Relaxed surfaces of Rh2Si (Pnma)

Miller indices refer to the conventional cell with roughly a = 5.4 Å, b = 3.9 Å, c = 7.4 Å. A slab's termination, or an adsorbate's site, needn't be the most stable one. Unless it was free, the lattice is the bulk crystal's, which may come from another functional.

A (210) slab (40 Rh and 20 Si atoms), relaxed in r2SCAN:
60
Lattice="7.363 0 0 0 9.5543 0 0 0 24.1776" pbc="T T F"
Si 2.865 1.526 7.251
Rh 1.331 3.985 7.3
Si 0.817 6.303 7.251
Rh 2.351 8.762 7.3
Rh 0.489 1.274 7.495
Rh 3.192 6.051 7.495
Rh 4.094 3.505 7.698
Rh 6.951 8.282 7.698
Rh 5.054 0.848 8.017
Si 6.453 3.189 8.03
Rh 5.99 5.625 8.017
Si 4.591 7.966 8.03
Rh 2.232 2.288 9.429
Si 2.877 4.684 9.376
Rh 1.45 7.065 9.429
Si 0.805 9.461 9.376
Rh 0.504 4.463 9.759
Rh 3.178 9.24 9.759
Rh 6.832 1.879 10.018
Rh 4.213 6.656 10.018
Si 4.465 1.669 10.275
Rh 5.107 4.056 10.262
Si 6.58 6.446 10.275
Rh 5.938 8.833 10.262
Rh 1.44 0.712 11.64
Rh 2.241 5.489 11.64
Si 0.782 3.096 11.679
Si 2.899 7.873 11.679
Rh 3.167 2.901 11.941
Rh 0.514 7.678 11.941
Rh 4.196 0.318 12.236
Rh 6.849 5.095 12.236
Si 6.581 0.123 12.498
Rh 5.923 2.507 12.537
Si 4.464 4.901 12.498
Rh 5.122 7.284 12.537
Si 2.898 1.551 13.902
Rh 1.425 3.941 13.915
Si 0.783 6.328 13.902
Rh 2.256 8.718 13.915
Rh 0.531 1.341 14.16
Rh 3.15 6.118 14.16
Rh 4.185 3.534 14.418
Rh 6.859 8.311 14.418
Rh 5.131 0.932 14.749
Rh 5.913 5.709 14.749
Si 6.558 3.313 14.801
Si 4.486 8.09 14.801
Si 0.91 0.031 16.148
Si 2.772 4.808 16.148
Rh 2.308 2.372 16.161
Rh 1.373 7.149 16.161
Rh 0.412 4.492 16.479
Rh 3.269 9.269 16.479
Rh 6.874 1.946 16.682
Rh 4.171 6.723 16.682
Si 4.498 1.694 16.926
Rh 5.012 4.012 16.878
Si 6.546 6.471 16.926
Rh 6.032 8.789 16.878

A (112) slab (40 Rh and 20 Si atoms), relaxed in r2SCAN:
60
Lattice="6.719 0 0 -2.141 9.7352 0 0 0 25.4856" pbc="T T F"
Rh -0.181 4.436 7.315
Si 4.927 2.648 7.535
Si -1.503 9.684 7.455
Rh 2.779 1.638 7.701
Rh 1.874 6.227 7.742
Rh 4.392 7.438 7.771
Rh 5.016 0.046 8.15
Rh 0.454 8.592 8.06
Si 1.774 3.784 8.405
Rh 3.992 4.622 8.425
Rh 0.196 1.952 8.561
Si -0.42 6.368 8.611
Si 2.701 7.658 9.422
Si 2.741 0.522 9.775
Rh 4.454 2.262 9.845
Rh -1.645 9.223 9.876
Rh -0.381 4.304 10.054
Rh 2.142 5.361 10.248
Rh 4.628 6.552 10.397
Rh 0.491 7.536 10.627
Rh 1.861 2.636 10.717
Si -0.312 1.535 10.921
Rh 2.522 9.491 10.964
Si 4.088 4.257 11.08
Si 0.501 5.512 12.017
Rh 2.071 0.189 12.064
Si -1.726 8.121 12.188
Rh 2.729 7.13 12.354
Rh 4.031 2.121 12.537
Rh -0.151 3.253 12.623
Rh 2.44 4.399 12.863
Rh 4.977 5.531 12.949
Rh 6.279 0.522 13.132
Si 1.874 9.266 13.298
Rh 0.218 7.463 13.422
Si 1.788 2.14 13.469
Si 4.92 3.395 14.406
Rh 4.345 7.896 14.521
Si 2.601 6.117 14.565
Rh 0.428 5.016 14.769
Rh 1.798 0.116 14.858
Rh 4.38 1.1 15.088
Rh 0.147 2.291 15.237
Rh 2.671 3.348 15.432
Rh 4.554 5.39 15.64
Rh 1.793 8.165 15.609
Si -0.452 7.13 15.711
Si 4.166 9.729 16.064
Si 2.709 1.284 16.874
Rh 2.093 5.7 16.924
Rh 5.016 3.03 17.06
Si 0.515 3.868 17.081
Rh 3.992 7.606 17.336
Rh -0.306 8.795 17.425
Rh 4.616 0.214 17.714
Rh 0.415 1.425 17.743
Rh -0.49 6.014 17.784
Si 4.081 5.004 17.951
Si 1.651 7.703 18.031
Rh 2.47 3.216 18.171

A (013) slab (40 Rh and 20 Si atoms), relaxed in r2SCAN:
60
Lattice="5.4557 0 0 0 13.8792 0 0 0 23.3335" pbc="T T F"
Rh 1.791 4.434 7.405
Rh 0.104 6.515 7.366
Rh 0.937 11.374 7.405
Rh 2.624 13.455 7.366
Si 1.278 2.048 7.47
Si 1.449 8.988 7.47
Rh 3.639 2.216 7.578
Rh 4.545 9.156 7.578
Si 4.109 4.63 7.675
Si 4.075 11.57 7.675
Rh 5.358 0.08 7.815
Rh 2.825 7.019 7.815
Rh 0.133 3.251 9.252
Rh 2.594 10.19 9.252
Si 1.504 5.681 9.403
Si 1.223 12.62 9.403
Rh 1.903 1.085 9.549
Rh 0.825 8.024 9.549
Si 4.284 1.245 9.677
Rh 4.571 5.845 9.703
Si 3.9 8.184 9.677
Rh 3.613 12.785 9.703
Rh 2.863 3.671 9.873
Rh 5.321 10.611 9.873
Rh 2.581 6.869 11.294
Rh 0.147 13.809 11.294
Si 1.51 2.393 11.529
Si 1.217 9.333 11.529
Rh 0.887 4.726 11.587
Rh 1.84 11.665 11.587
Rh 4.568 2.505 11.746
Rh 3.615 9.444 11.746
Si 3.945 4.837 11.804
Si 4.238 11.777 11.804
Rh 2.875 0.361 12.04
Rh 5.308 7.301 12.04
Rh 2.593 3.559 13.46
Rh 0.135 10.499 13.46
Rh 0.885 1.385 13.63
Rh 1.843 8.325 13.63
Si 1.172 5.986 13.657
Si 1.556 12.925 13.657
Rh 3.553 6.146 13.785
Rh 4.631 13.086 13.785
Si 3.951 1.55 13.931
Si 4.232 8.489 13.931
Rh 5.322 3.98 14.082
Rh 2.861 10.92 14.082
Rh 2.63 0.211 15.518
Rh 0.098 7.151 15.518
Si 1.347 2.6 15.659
Si 1.381 9.54 15.659
Rh 1.817 5.014 15.756
Rh 0.911 11.954 15.756
Rh 3.665 2.796 15.929
Si 4.177 5.182 15.863
Rh 4.519 9.736 15.929
Si 4.006 12.122 15.863
Rh 5.352 0.715 15.968
Rh 2.832 7.655 15.968

A (001) slab (16 Rh and 8 Si atoms), relaxed in r2SCAN:
24
Lattice="3.9217 0 0 0 5.4557 0 0 0 28.2737" pbc="T T F"
Rh 0.98 2.737 7.325
Si 2.941 1.539 7.908
Rh 2.941 4.623 8.103
Rh 0.98 0.832 9.186
Si 0.98 3.947 9.33
Rh 2.941 2.605 10.078
Rh 2.941 5.333 10.867
Si 0.98 1.231 11.532
Rh 0.98 3.612 11.766
Rh 2.941 1.871 12.824
Si 2.941 4.251 13.063
Rh 0.98 0.152 13.755
Rh 0.98 2.88 14.518
Si 2.941 1.523 15.21
Rh 2.941 4.599 15.45
Rh 0.98 0.884 16.507
Si 0.98 3.958 16.742
Rh 2.941 2.606 17.407
Rh 2.941 5.333 18.195
Si 0.98 1.219 18.944
Rh 0.98 3.56 19.088
Rh 2.941 1.896 20.171
Si 2.941 4.267 20.366
Rh 0.98 0.009 20.949
